Relaxed structures from a DFT study of Ca on Si's site in GeSi3 (P-4m2)

They can include metastable forms and reference structures, such as a clean host or a free molecule. Learned potentials proposed many of the starting structures, and made any amorphous part.

A periodic cell (CaGe12Si35, charge -2), relaxed in r2SCAN:
48
Lattice="-3.8855 -7.7711 -5.4926 3.8855 -7.7711 5.4926 -7.7711 3.8855 5.4926" pbc="T T T"
Si -5.81 -5.828 -2.814
Si -1.991 -5.808 -2.807
Si -2.073 -11.698 -1.483
Si -5.846 -7.724 -1.431
Si -1.905 -7.724 -1.433
Si -5.856 -3.933 -1.421
Si -1.897 -3.911 -1.416
Ge -3.865 -3.868 -0.05
Ge -7.767 -7.76 0.005
Ge -3.869 -7.749 -0.046
Ge -0.027 -7.776 0.071
Ge -7.737 -3.854 0.05
Ge -0.021 -3.882 0.084
Ca -0.024 -13.437 0.469
Si -0.027 -9.783 1.424
Si -3.865 -9.702 1.358
Si -7.753 -5.828 1.413
Si -3.864 -5.796 1.354
Si -0.034 -5.838 1.433
Si -3.853 -1.958 1.401
Si 0.033 -1.918 1.45
Si -7.754 -1.938 1.498
Si 1.907 -9.756 2.737
Si -5.803 -9.702 2.712
Si 1.914 -5.867 2.732
Si -5.782 -5.804 2.729
Si -1.966 -9.743 2.767
Si -9.675 -5.819 2.777
Si -1.966 -5.832 2.768
Si -5.787 -1.918 2.772
Si -1.923 -1.918 2.759
Si -5.737 -11.639 4.042
Si -5.743 -7.761 4.032
Si 1.86 -7.814 4.024
Si -1.957 -7.786 4.101
Si -5.86 -3.871 4.11
Si -1.968 -3.877 4.087
Si -5.858 0.029 4.126
Ge -7.824 -6.827 4.747
Ge -7.775 3.199 4.979
Ge -3.87 -7.793 5.549
Ge -0.01 -7.777 5.513
Ge -3.909 -3.885 5.497
Ge -0.044 -3.925 5.521
Si -0.035 -5.862 6.937
Si -3.921 -5.817 6.906
Si -3.898 -1.936 6.895
Si -1.978 -5.818 8.242

A periodic cell (CaGe24Si71), relaxed in r2SCAN:
96
Lattice="7.7711 0 -10.9852 3.8855 11.6566 -5.4926 7.7711 3.8855 10.9852" pbc="T T T"
Si 9.752 9.676 -13.767
Si 9.703 5.807 -13.705
Si 9.706 7.766 -12.386
Si 9.679 11.587 -12.363
Si 13.68 11.583 -12.354
Ge 11.665 7.744 -11.01
Ge 7.779 7.769 -10.962
Ge 11.675 11.662 -11.008
Ge 7.793 0.152 -10.87
Ge 7.776 3.722 -10.875
Ge 7.741 11.633 -10.926
Si 7.773 5.785 -9.636
Si 11.652 5.81 -9.589
Si 11.673 9.694 -9.613
Si 15.561 13.584 -9.557
Si 7.764 9.679 -9.542
Ca 7.837 1.949 -8.627
Si 9.704 5.82 -8.27
Si 9.739 9.698 -8.251
Si 5.821 9.704 -8.214
Si 13.605 9.695 -8.246
Si 13.609 13.576 -8.235
Si 5.772 3.913 -6.856
Si 5.821 7.742 -6.897
Si 9.743 7.753 -6.906
Si 13.599 7.757 -6.895
Si 5.773 11.638 -6.87
Si 9.739 11.632 -6.894
Si 13.612 11.634 -6.894
Si 9.781 3.923 -6.849
Ge 7.773 3.846 -5.507
Ge 3.895 7.747 -5.476
Ge 7.786 7.758 -5.523
Ge 11.669 7.761 -5.48
Ge 7.766 11.607 -5.541
Ge 11.678 11.641 -5.487
Ge 15.556 11.639 -5.493
Ge 3.847 3.886 -5.42
Ge 11.713 3.9 -5.427
Si 3.905 9.738 -4.155
Si 3.889 1.927 -4.055
Si 7.781 1.925 -4.081
Si 3.871 5.839 -4.053
Si 7.79 5.82 -4.117
Si 7.789 9.698 -4.102
Si 11.675 9.709 -4.08
Si 15.547 9.703 -4.085
Si 11.732 13.592 -4.091
Si 15.567 13.585 -4.087
Si 11.704 5.85 -4.04
Si 5.849 5.809 -2.763
Si 9.728 5.805 -2.757
Si 5.834 9.681 -2.788
Si 9.721 9.692 -2.756
Si 9.796 13.579 -2.768
Si 1.938 1.922 -2.721
Si 5.839 1.918 -2.738
Si 13.633 5.827 -2.698
Si 13.611 9.69 -2.734
Si 13.648 13.576 -2.732
Si 1.882 3.872 -1.375
Si 5.848 3.877 -1.411
Si 9.723 3.869 -1.406
Si 13.678 3.881 -1.363
Si 5.845 7.759 -1.417
Si 9.713 7.756 -1.415
Si 13.678 7.775 -1.364
Si 9.731 11.638 -1.412
Si 13.62 11.639 -1.393
Ge 11.683 3.844 -0.028
Ge 3.879 3.893 -0.046
Ge 7.784 3.874 -0.001
Ge 7.774 7.753 -0.003
Ge 11.673 7.779 -0.04
Ge 11.67 11.642 0
Ge 7.834 11.611 0.061
Si 4.033 1.924 1.297
Si 11.521 5.818 1.313
Si 7.721 5.818 1.401
Si 7.803 9.66 1.447
Si 11.657 9.694 1.399
Si 11.663 13.587 1.406
Si 9.646 5.814 2.74
Si 13.614 9.705 2.715
Si 5.8 5.809 2.752
Si 9.739 9.692 2.771
Si 9.735 13.601 2.771
Si 2.694 1.921 3.15
Si 12.961 5.806 3.081
Si 5.839 3.864 4.085
Si 9.721 3.872 4.088
Si 9.719 7.747 4.102
Si 9.731 11.645 4.099
Ge 7.779 3.874 5.495
Ge 7.77 7.757 5.496
Si 7.779 5.819 6.906

A periodic cell (CaGe24Si71), relaxed in r2SCAN:
96
Lattice="7.7711 0 -10.9852 3.8855 11.6566 -5.4926 7.7711 3.8855 10.9852" pbc="T T T"
Si 9.687 9.733 -13.688
Si 9.711 7.763 -12.382
Si 9.706 11.729 -12.415
Si 13.61 11.705 -12.415
Ge 11.66 7.773 -10.988
Ge 11.656 11.668 -11.019
Ca 7.797 1.738 -10.472
Si 11.644 5.835 -9.583
Si 7.806 9.73 -9.615
Si 11.664 9.733 -9.601
Si 15.518 13.582 -9.622
Si 7.757 5.928 -9.486
Si 9.689 1.942 -8.307
Si 5.871 9.677 -8.3
Si 13.603 9.714 -8.253
Si 13.594 13.593 -8.252
Si 9.728 5.811 -8.215
Si 9.73 9.708 -8.249
Si 5.816 3.829 -6.913
Si 9.719 3.84 -6.916
Si 5.828 7.782 -6.889
Si 9.718 7.77 -6.896
Si 13.596 7.774 -6.906
Si 5.91 11.609 -6.947
Si 9.709 11.656 -6.903
Si 13.6 11.656 -6.905
Ge 3.899 0.013 -5.513
Ge 7.769 3.873 -5.518
Ge 11.645 3.886 -5.5
Ge 3.875 7.762 -5.471
Ge 7.774 7.761 -5.493
Ge 11.661 7.769 -5.495
Ge 7.796 11.672 -5.459
Ge 11.658 11.669 -5.508
Ge 15.537 11.654 -5.493
Si 3.889 1.938 -4.088
Si 7.764 1.943 -4.099
Si 3.895 5.782 -4.086
Si 7.778 5.812 -4.101
Si 11.658 5.829 -4.083
Si 7.777 9.707 -4.092
Si 11.636 9.727 -4.117
Si 15.535 9.71 -4.092
Si 11.692 13.603 -4.086
Si 15.555 13.598 -4.088
Si 3.885 9.653 -3.971
Si 13.575 9.741 -2.781
Si 9.764 13.594 -2.75
Si 5.827 1.94 -2.746
Si 5.839 5.816 -2.748
Si 9.716 5.823 -2.744
Si 13.614 5.836 -2.748
Si 5.863 9.724 -2.718
Si 9.716 9.713 -2.747
Si 13.623 13.601 -2.746
Si 2.011 3.899 -1.417
Si 5.837 3.883 -1.4
Si 9.719 3.879 -1.406
Si 13.524 3.853 -1.447
Si 5.834 7.767 -1.403
Si 9.714 7.771 -1.401
Si 13.542 7.809 -1.426
Si 9.715 11.658 -1.402
Si 13.594 11.66 -1.4
Ge 15.551 8.303 -0.281
Ge 3.918 3.865 0.034
Ge 7.779 3.882 0.001
Ge 11.637 3.905 0.029
Ge 7.771 7.762 0.003
Ge 11.633 7.758 0.034
Ge 7.759 11.634 -0.019
Ge 11.652 11.651 0.001
Ge 15.543 11.677 -0.01
Si 7.746 5.826 1.407
Si 7.779 9.712 1.402
Si 11.651 9.72 1.414
Si 11.656 13.602 1.4
Si 3.91 1.945 1.471
Si 11.642 5.834 1.467
Si 5.81 5.821 2.743
Si 9.673 5.823 2.741
Si 13.647 5.844 2.657
Si 9.68 13.567 2.703
Si 9.71 9.703 2.756
Si 13.563 9.698 2.792
Si 5.823 3.882 4.09
Si 9.714 3.891 4.092
Si 9.712 7.762 4.095
Si 9.707 11.654 4.094
Ge 11.66 14.672 4.966
Ge 7.768 3.88 5.486
Ge 11.66 7.744 5.485
Ge 7.766 7.772 5.484
Si 7.773 5.831 6.887
Si 9.706 5.826 8.235
Si 9.722 9.732 8.21

A periodic cell (CaGe12Si35), relaxed in r2SCAN:
48
Lattice="-3.8855 -7.7711 -5.4926 3.8855 -7.7711 5.4926 -7.7711 3.8855 5.4926" pbc="T T T"
Si -5.787 -5.835 -2.762
Si -1.992 -5.82 -2.796
Si -2.007 -11.62 -1.412
Si -5.833 -7.738 -1.383
Si -1.936 -7.725 -1.404
Si -5.838 -3.931 -1.381
Si -1.932 -3.921 -1.4
Ge -7.758 -7.773 0.033
Ge -3.877 -7.76 0.011
Ge -0.014 -7.756 0.031
Ge -3.868 -3.869 0.002
Ge -0.009 -3.91 0.032
Ge -3.898 -11.669 0.077
Ge -7.739 -3.879 0.068
Ca -0.037 -13.547 0.486
Si -3.884 -9.694 1.43
Si -7.754 -5.841 1.428
Si -3.849 -5.808 1.395
Si -3.859 -1.961 1.434
Si -0.039 -9.681 1.534
Si -0.01 -5.83 1.455
Si -7.755 -1.954 1.502
Si 0 -1.995 1.526
Si -5.782 -5.802 2.733
Si 1.935 -9.753 2.758
Si -5.843 -9.719 2.777
Si -1.99 -9.725 2.832
Si -9.688 -5.792 2.768
Si -1.946 -5.834 2.8
Si 1.961 -5.836 2.791
Si -5.793 -1.946 2.788
Si -1.954 -1.938 2.814
Si -5.759 -11.699 4.085
Si -1.945 -7.774 4.148
Si 1.883 -7.823 4.074
Si -5.751 -7.737 4.077
Si -5.821 -3.89 4.124
Si -1.94 -3.889 4.138
Si -5.821 -0.005 4.133
Ge -7.762 -7.031 5.091
Ge -7.765 3.235 5.162
Ge -3.888 -3.893 5.534
Ge -3.873 -7.794 5.572
Ge 0.002 -7.783 5.553
Si -3.906 -5.83 6.921
Si -3.89 -1.942 6.922
Si 0.009 -5.851 6.963
Si -1.951 -5.866 8.237

A periodic cell (CaGe24Si71), relaxed in r2SCAN:
96
Lattice="7.7711 0 -10.9852 3.8855 11.6566 -5.4926 7.7711 3.8855 10.9852" pbc="T T T"
Si 9.689 9.728 -13.688
Si 9.71 7.766 -12.376
Si 9.712 11.723 -12.412
Si 13.602 11.706 -12.419
Ge 7.775 7.804 -10.972
Ge 11.66 7.771 -10.986
Ge 11.658 11.666 -11.012
Ca 7.765 1.993 -10.495
Si 11.65 5.836 -9.58
Si 11.665 9.731 -9.597
Si 7.807 9.754 -9.601
Si 15.525 13.588 -9.615
Si 7.762 5.92 -9.47
Si 9.686 1.938 -8.321
Si 5.879 1.957 -8.313
Si 5.871 9.681 -8.287
Si 9.739 5.806 -8.208
Si 9.733 9.713 -8.241
Si 13.602 9.711 -8.248
Si 13.604 13.596 -8.245
Si 5.813 3.83 -6.9
Si 9.722 3.83 -6.916
Si 5.83 7.782 -6.883
Si 9.723 7.77 -6.894
Si 13.59 7.772 -6.899
Si 5.894 11.611 -6.925
Si 9.706 11.665 -6.903
Si 13.6 11.657 -6.902
Ge 3.903 0.022 -5.513
Ge 7.774 3.872 -5.515
Ge 11.648 3.884 -5.499
Ge 3.879 7.742 -5.481
Ge 7.78 7.764 -5.494
Ge 11.66 7.779 -5.486
Ge 7.796 11.665 -5.461
Ge 11.653 11.676 -5.515
Ge 15.538 11.653 -5.494
Si 3.889 1.946 -4.085
Si 7.775 1.943 -4.093
Si 3.903 5.79 -4.091
Si 7.775 5.816 -4.099
Si 11.66 5.83 -4.083
Si 7.776 9.706 -4.085
Si 11.631 9.746 -4.119
Si 15.541 9.716 -4.088
Si 11.688 13.604 -4.087
Si 15.553 13.595 -4.084
Si 3.887 9.61 -3.977
Si 5.83 1.942 -2.752
Si 1.964 5.85 -2.779
Si 13.57 9.749 -2.785
Si 5.841 5.816 -2.742
Si 9.716 5.824 -2.748
Si 13.616 5.823 -2.746
Si 5.861 9.717 -2.713
Si 9.717 9.712 -2.744
Si 9.764 13.594 -2.747
Si 13.618 13.603 -2.745
Si 13.542 3.846 -1.429
Si 2.025 3.898 -1.437
Si 5.839 3.879 -1.397
Si 9.722 3.884 -1.402
Si 5.839 7.764 -1.393
Si 9.717 7.768 -1.398
Si 13.531 7.813 -1.443
Si 9.714 11.658 -1.4
Si 13.602 11.665 -1.391
Ge 15.556 8.506 -0.433
Ge 3.918 3.867 0.036
Ge 7.782 3.884 0.002
Ge 11.641 3.902 0.035
Ge 7.777 7.762 0.01
Ge 11.637 7.757 0.04
Ge 7.755 11.643 -0.023
Ge 11.654 11.656 -0.001
Si 7.752 5.825 1.41
Si 7.775 9.72 1.4
Si 11.651 9.726 1.411
Si 11.666 13.605 1.404
Si 3.914 1.943 1.467
Si 11.647 5.833 1.475
Si 5.816 5.825 2.744
Si 9.677 5.822 2.745
Si 9.694 13.566 2.707
Si 9.708 9.704 2.752
Si 13.558 9.694 2.793
Si 5.824 3.885 4.09
Si 9.716 3.891 4.096
Si 9.71 7.763 4.097
Si 9.709 11.654 4.097
Ge 11.668 14.874 5.133
Ge 7.769 3.878 5.484
Ge 11.657 7.749 5.487
Ge 7.764 7.777 5.485
Si 7.77 5.831 6.882
Si 9.702 5.811 8.229

A periodic cell (CaGe24Si71, charge -1, atomic moments summing to 0.5 μB), relaxed in r2SCAN:
96
Lattice="7.7711 0 -10.9852 3.8855 11.6566 -5.4926 7.7711 3.8855 10.9852" pbc="T T T"
Si 9.74 9.707 -13.758
Si 9.703 7.778 -12.399
Si 9.695 11.648 -12.402
Si 13.638 11.575 -12.331
Ge 7.772 7.8 -10.985
Ge 11.645 7.761 -10.994
Ge 11.647 11.656 -10.996
Ge 7.748 0.095 -10.925
Ge 7.725 3.826 -10.907
Si 7.762 5.843 -9.629
Si 11.641 5.822 -9.583
Si 7.771 9.718 -9.577
Si 11.652 9.71 -9.589
Si 15.538 13.593 -9.58
Ca 8.397 1.94 -8.891
Si 9.689 5.835 -8.255
Si 9.717 9.712 -8.237
Si 13.581 9.698 -8.223
Si 13.599 13.589 -8.237
Si 5.796 3.902 -6.891
Si 5.817 7.768 -6.904
Si 9.715 7.766 -6.893
Si 13.579 7.764 -6.881
Si 5.762 11.633 -6.893
Si 9.71 11.649 -6.887
Si 13.586 11.65 -6.892
Si 9.758 3.945 -6.836
Ge 3.872 0.007 -5.473
Ge 7.76 3.871 -5.503
Ge 3.883 7.749 -5.484
Ge 7.764 7.769 -5.505
Ge 11.648 7.774 -5.471
Ge 7.734 11.633 -5.529
Ge 11.652 11.663 -5.482
Ge 15.535 11.653 -5.499
Ge 3.874 3.879 -5.447
Ge 11.687 3.947 -5.418
Si 3.888 9.726 -4.152
Si 3.878 1.938 -4.062
Si 7.769 1.937 -4.085
Si 3.876 5.827 -4.075
Si 7.767 5.828 -4.099
Si 7.766 9.714 -4.093
Si 11.649 9.729 -4.082
Si 15.531 9.718 -4.088
Si 11.695 13.608 -4.075
Si 15.56 13.598 -4.089
Si 11.683 5.878 -4.013
Si 5.81 9.689 -2.772
Si 9.725 13.596 -2.768
Si 5.826 1.929 -2.738
Si 5.829 5.818 -2.743
Si 9.705 5.824 -2.737
Si 13.621 5.841 -2.693
Si 9.703 9.712 -2.747
Si 13.589 9.709 -2.741
Si 17.469 9.711 -2.743
Si 13.631 13.592 -2.745
Si 1.862 3.899 -1.389
Si 5.82 3.88 -1.403
Si 9.704 3.881 -1.403
Si 13.632 3.875 -1.383
Si 5.823 7.767 -1.403
Si 9.686 7.776 -1.402
Si 13.627 7.793 -1.369
Si 9.695 11.658 -1.404
Si 13.601 11.658 -1.401
Ge 3.845 3.898 -0.04
Ge 7.764 3.877 0
Ge 11.659 3.87 -0.018
Ge 7.754 7.762 0.012
Ge 11.642 7.781 -0.022
Ge 11.646 11.65 -0.009
Ge 7.797 11.582 0.073
Si 3.938 1.943 1.334
Si 7.734 5.821 1.401
Si 11.571 5.83 1.362
Si 11.647 9.712 1.406
Si 11.647 13.595 1.403
Si 7.784 9.653 1.483
Si 9.665 5.821 2.747
Si 13.605 9.723 2.727
Si 13.595 13.602 2.739
Si 5.807 5.822 2.753
Si 13.366 5.844 2.815
Si 9.731 9.684 2.785
Si 9.703 13.599 2.753
Si 3.079 1.921 3.517
Si 5.817 3.883 4.09
Si 9.715 3.88 4.089
Si 9.722 7.751 4.117
Si 9.714 11.65 4.095
Ge 7.764 3.886 5.492
Ge 7.76 7.767 5.498
Si 7.764 5.829 6.907
Si 9.693 5.823 8.265

A periodic cell (CaGe24Si71, charge -1, atomic moments summing to 0.5 μB), relaxed in r2SCAN:
96
Lattice="7.7711 0 -10.9852 3.8855 11.6566 -5.4926 7.7711 3.8855 10.9852" pbc="T T T"
Si 9.737 9.696 -13.761
Si 9.708 5.856 -13.716
Si 9.699 7.791 -12.37
Si 13.66 11.67 -12.389
Si 9.716 11.586 -12.337
Ge 7.76 7.798 -10.961
Ge 11.659 7.77 -10.991
Ge 11.703 11.663 -10.99
Ge 7.776 0.133 -10.918
Ge 7.748 11.632 -10.937
Si 7.777 5.816 -9.636
Si 11.628 5.827 -9.586
Si 11.659 9.716 -9.585
Si 15.538 13.598 -9.585
Si 7.744 9.695 -9.528
Ca 7.173 2.139 -9.026
Si 9.827 1.92 -8.221
Si 9.693 5.804 -8.244
Si 5.807 9.725 -8.204
Si 9.717 9.706 -8.235
Si 13.598 9.709 -8.232
Si 13.601 13.598 -8.239
Si 9.769 3.849 -6.901
Si 5.825 7.767 -6.891
Si 9.718 7.754 -6.902
Si 13.585 7.77 -6.886
Si 5.784 11.663 -6.862
Si 9.701 11.658 -6.9
Si 13.596 11.659 -6.893
Si 5.772 3.961 -6.802
Ge 7.801 3.87 -5.501
Ge 11.662 3.912 -5.457
Ge 3.891 7.781 -5.485
Ge 7.776 7.774 -5.498
Ge 11.648 7.77 -5.48
Ge 7.76 11.663 -5.499
Ge 11.644 11.671 -5.506
Ge 15.544 11.662 -5.494
Ge 3.825 3.94 -5.402
Si 3.879 1.949 -4.074
Si 7.766 1.943 -4.082
Si 7.778 5.83 -4.097
Si 11.682 5.847 -4.054
Si 7.764 9.723 -4.091
Si 11.634 9.739 -4.106
Si 15.536 9.728 -4.082
Si 3.897 9.759 -4.142
Si 11.682 13.607 -4.082
Si 15.551 13.608 -4.084
Si 3.871 5.894 -4.043
Si 5.815 9.725 -2.758
Si 13.567 9.735 -2.773
Si 9.744 13.597 -2.753
Si 1.939 1.932 -2.735
Si 5.823 1.941 -2.745
Si 5.84 5.833 -2.741
Si 9.72 5.826 -2.743
Si 13.613 5.834 -2.72
Si 9.704 9.718 -2.747
Si 13.617 13.601 -2.741
Si 1.96 3.905 -1.432
Si 5.829 3.889 -1.4
Si 9.718 3.887 -1.394
Si 13.659 3.873 -1.395
Si 5.834 7.789 -1.41
Si 9.712 7.775 -1.401
Si 13.63 7.818 -1.432
Si 9.709 11.66 -1.395
Si 13.601 11.662 -1.398
Ge 15.573 7.785 -0.087
Ge 3.884 3.879 -0.004
Ge 7.771 3.889 0.005
Ge 11.687 3.87 -0.023
Ge 7.766 7.778 0.005
Ge 11.679 7.799 -0.024
Ge 7.78 11.628 0.032
Ge 11.655 11.662 0.001
Si 3.929 1.944 1.41
Si 7.705 5.838 1.404
Si 11.56 5.836 1.359
Si 7.786 9.703 1.436
Si 11.648 9.72 1.411
Si 11.649 13.604 1.414
Si 9.645 5.834 2.735
Si 13.609 9.718 2.72
Si 9.695 13.607 2.743
Si 5.783 5.824 2.752
Si 9.719 9.711 2.772
Si 12.615 5.812 3.44
Si 5.818 3.883 4.097
Si 9.709 3.892 4.091
Si 9.705 7.774 4.106
Si 9.719 11.668 4.096
Ge 7.765 3.888 5.496
Ge 7.757 7.776 5.5
Si 7.771 5.834 6.905

A periodic cell (CaGe12Si35, charge -1, atomic moments summing to 0.4 μB), relaxed in r2SCAN:
48
Lattice="-3.8855 -7.7711 -5.4926 3.8855 -7.7711 5.4926 -7.7711 3.8855 5.4926" pbc="T T T"
Ca -4.116 -6.663 -4.454
Si -1.98 -5.787 -2.729
Si -6.068 -5.73 -2.515
Si -1.896 -11.574 -1.42
Si -1.864 -7.685 -1.388
Si -1.898 -3.884 -1.39
Si -5.811 -7.727 -1.327
Si -5.824 -3.776 -1.304
Ge -0.018 -11.788 0.021
Ge -3.831 -11.592 0.01
Ge -3.814 -7.709 0.019
Ge -3.823 -3.832 0.031
Ge 0.024 -7.849 0.062
Ge -7.773 -7.737 0.066
Ge 0.005 -3.976 0.066
Ge -7.751 -3.781 0.11
Si -0.006 -9.837 1.364
Si -3.852 -9.651 1.419
Si 0.009 -5.912 1.443
Si -7.741 -5.772 1.438
Si -3.851 -5.77 1.429
Si 0.036 -1.997 1.43
Si -3.842 -1.9 1.442
Si -7.774 -1.858 1.52
Si 1.909 -9.738 2.721
Si -1.91 -9.668 2.762
Si -5.796 -9.595 2.766
Si -5.786 -5.758 2.779
Si -1.92 -5.791 2.798
Si 1.941 -5.771 2.772
Si -9.693 -5.75 2.771
Si -5.786 -1.876 2.784
Si -1.9 -1.885 2.781
Si 1.895 -7.765 4.017
Si -5.727 -11.52 4.087
Si -5.847 -7.681 4.124
Si -1.931 -7.733 4.131
Si -5.816 -3.827 4.121
Si -1.907 -3.833 4.125
Si -5.819 0.054 4.129
Ge -7.719 2.823 4.678
Ge -3.884 -7.741 5.53
Ge 0.033 -7.734 5.532
Ge -3.864 -3.846 5.51
Si -3.889 -5.785 6.907
Si -0.016 -5.772 6.905
Si -3.873 -1.919 6.937
Si -1.971 -5.747 8.301

A periodic cell (CaGe12Si35, charge +2), relaxed in HSE06:
48
Lattice="-3.8855 -7.7711 -5.4926 3.8855 -7.7711 5.4926 -7.7711 3.8855 5.4926" pbc="T T T"
Si -2.047 -5.86 -2.877
Si -6.567 -5.856 -2.112
Si -1.943 -11.645 -1.463
Si -1.898 -3.927 -1.457
Si -1.904 -7.721 -1.439
Si -5.82 -7.873 -1.275
Si -5.761 -3.824 -1.323
Ge -3.829 -11.643 0.032
Ge -3.809 -7.758 0.007
Ge -11.58 -3.9 -0.014
Ge -7.766 -3.918 0.022
Ge -3.781 -3.885 0.007
Ca -0.782 -13.02 1.422
Si -3.854 -9.697 1.399
Si 0.04 -9.682 1.434
Si -7.726 -5.865 1.41
Si -3.806 -5.82 1.383
Si 0.025 -5.81 1.411
Si -3.844 -1.963 1.44
Si 0.033 -1.907 1.419
Si -7.781 -1.944 1.473
Si -5.802 -9.738 2.721
Si -1.925 -9.709 2.745
Si -9.678 -5.778 2.733
Si -5.744 -5.792 2.691
Si 1.952 -5.867 2.765
Si -1.894 -5.846 2.765
Si -5.804 -1.967 2.751
Si -1.899 -1.962 2.761
Si -5.638 -7.762 3.98
Si -5.792 -11.652 4.081
Si -1.886 -7.775 4.122
Si 1.983 -7.78 4.127
Si -5.775 -3.899 4.089
Si -1.884 -3.91 4.104
Si -5.814 -0.012 4.1
Ge -7.638 -7.232 5.041
Ge -3.828 -7.815 5.529
Ge 0.053 -7.816 5.534
Ge -7.743 -3.851 5.451
Ge -3.838 -3.91 5.492
Ge -7.767 0.01 5.47
Ge -3.921 -0.081 5.572
Si -3.905 -5.846 6.869
Si -0.088 -5.84 6.922
Si -3.888 -2.018 6.938
Si -5.789 -5.85 8.247
Si -2.018 -5.839 8.258

A periodic cell (CaGe12Si35, charge +1, net moment 1 μB), relaxed in HSE06:
48
Lattice="-3.8855 -7.7711 -5.4926 3.8855 -7.7711 5.4926 -7.7711 3.8855 5.4926" pbc="T T T"
Si -2.047 -5.83 -2.804
Si -6.651 -5.898 -2.092
Si -1.941 -11.658 -1.483
Si -1.888 -7.732 -1.428
Si -1.887 -3.934 -1.416
Si -5.798 -7.898 -1.312
Si -5.827 -3.857 -1.289
Ge -3.829 -11.661 0.005
Ge -3.804 -7.78 0.004
Ge -3.806 -3.882 0.004
Ge -7.79 -3.849 0.083
Si -3.848 -9.726 1.392
Si 0.046 -9.732 1.415
Si -7.725 -5.851 1.396
Si -3.812 -5.828 1.373
Si 0.029 -5.821 1.396
Si -3.861 -1.971 1.438
Si 0.046 -1.885 1.396
Ca -0.769 -13.095 1.538
Si -7.81 -1.92 1.498
Si -5.794 -9.757 2.718
Si -1.918 -9.759 2.74
Si -9.675 -5.779 2.728
Si -5.748 -5.802 2.688
Si -1.892 -1.984 2.739
Si -1.896 -5.875 2.752
Si 1.947 -5.886 2.756
Si -5.816 -1.954 2.759
Si -5.641 -7.774 3.971
Si -5.781 -11.673 4.084
Si -1.89 -7.815 4.103
Si 1.984 -7.822 4.09
Si -5.779 -3.903 4.085
Si -1.889 -3.931 4.083
Si -5.801 -0.016 4.099
Ge -7.643 -7.365 5.077
Ge -7.713 -11.624 5.451
Ge -3.827 -7.808 5.524
Ge 0.056 -7.838 5.502
Ge -7.737 -3.88 5.469
Ge -3.839 -3.905 5.487
Ge -7.747 0.031 5.496
Ge -3.887 -0.071 5.553
Si -0.076 -5.87 6.873
Si -3.895 -5.843 6.867
Si -3.886 -2.011 6.936
Si -5.793 -5.881 8.238
Si -1.983 -5.849 8.237

A periodic cell (CaGe12Si35), relaxed in HSE06:
48
Lattice="-3.8855 -7.7711 -5.4926 3.8855 -7.7711 5.4926 -7.7711 3.8855 5.4926" pbc="T T T"
Si -2.008 -5.802 -2.733
Si -6.808 -5.893 -2.024
Si -1.945 -11.669 -1.502
Si -5.777 -7.872 -1.365
Si -1.872 -7.748 -1.421
Si -1.872 -3.92 -1.376
Si -5.874 -3.858 -1.275
Ge -3.831 -11.663 -0.026
Ge -7.738 -7.82 0.03
Ge -3.806 -7.78 -0.007
Ge -3.831 -3.878 0.003
Ge -7.815 -3.792 0.108
Si 0.041 -9.771 1.394
Si -3.852 -9.734 1.375
Si -7.723 -5.825 1.378
Si -3.821 -5.832 1.375
Si 0.034 -5.829 1.399
Si -3.87 -1.96 1.425
Si 0.051 -1.845 1.353
Si -7.808 -1.884 1.517
Ca -0.767 -13.162 1.706
Si -5.788 -9.774 2.718
Si -1.923 -9.776 2.727
Si -1.899 -5.876 2.749
Si -9.676 -5.78 2.708
Si -5.763 -5.812 2.695
Si -1.884 -1.973 2.709
Si -5.813 -1.953 2.77
Si -5.66 -7.79 3.978
Si -5.796 -11.689 4.093
Si 2 -7.86 4.06
Si -1.884 -7.83 4.086
Si -5.774 -3.909 4.09
Si -1.892 -3.917 4.062
Si -5.785 -0.02 4.094
Ge -7.666 -7.485 5.119
Ge -7.736 -11.51 5.45
Ge -3.821 -7.79 5.513
Ge 0.072 -7.835 5.471
Ge -7.729 -3.894 5.478
Ge -3.832 -3.89 5.486
Ge -7.718 0.044 5.52
Si -0.041 -5.871 6.831
Si -3.871 -5.834 6.868
Si -3.877 -1.996 6.932
Si -5.793 -5.899 8.211
Si -1.927 -5.856 8.223
Si -5.817 -2.021 8.242

A periodic cell (CaGe12Si35, charge -1, net moment 1 μB), relaxed in HSE06:
48
Lattice="-3.8855 -7.7711 -5.4926 3.8855 -7.7711 5.4926 -7.7711 3.8855 5.4926" pbc="T T T"
Si -1.954 -5.794 -2.718
Si -6.918 -5.836 -1.966
Si -1.904 -11.638 -1.492
Si -5.806 -7.832 -1.369
Si -1.855 -7.74 -1.418
Si -1.863 -3.903 -1.379
Si -5.844 -3.818 -1.322
Ge -3.82 -11.648 -0.052
Ge -3.813 -7.771 -0.021
Ge -3.828 -3.865 -0.003
Ge -7.781 -3.793 0.078
Si 0.065 -1.859 1.347
Si 0.037 -9.781 1.365
Si -3.849 -9.723 1.367
Si -7.722 -5.824 1.36
Si -3.833 -5.821 1.373
Si 0.042 -5.832 1.393
Si -3.859 -1.942 1.417
Si -7.788 -1.878 1.496
Ca -0.75 -13.458 1.836
Si -5.785 -9.746 2.72
Si -1.911 -9.731 2.716
Si -9.667 -5.778 2.706
Si -5.774 -5.811 2.703
Si -1.9 -5.842 2.739
Si -1.879 -1.941 2.707
Si 1.949 -5.881 2.763
Si -5.804 -1.936 2.759
Si 1.988 -7.852 4.047
Si -5.729 -7.772 4.006
Si -5.772 -11.678 4.063
Si -1.898 -7.795 4.072
Si -5.782 -3.89 4.078
Si -1.894 -3.886 4.057
Si -5.777 -0.004 4.084
Ge -7.691 -7.709 5.296
Ge -7.725 -11.575 5.41
Ge -3.844 -7.788 5.489
Ge 0.062 -7.814 5.462
Ge -7.72 -3.905 5.497
Ge -3.84 -3.896 5.482
Ge -3.864 -0.067 5.54
Ge -7.71 0.034 5.518
Si -0.026 -5.843 6.813
Si -3.878 -5.843 6.863
Si -3.883 -2.009 6.936
Si -5.812 -5.893 8.202
Si -1.918 -5.842 8.199
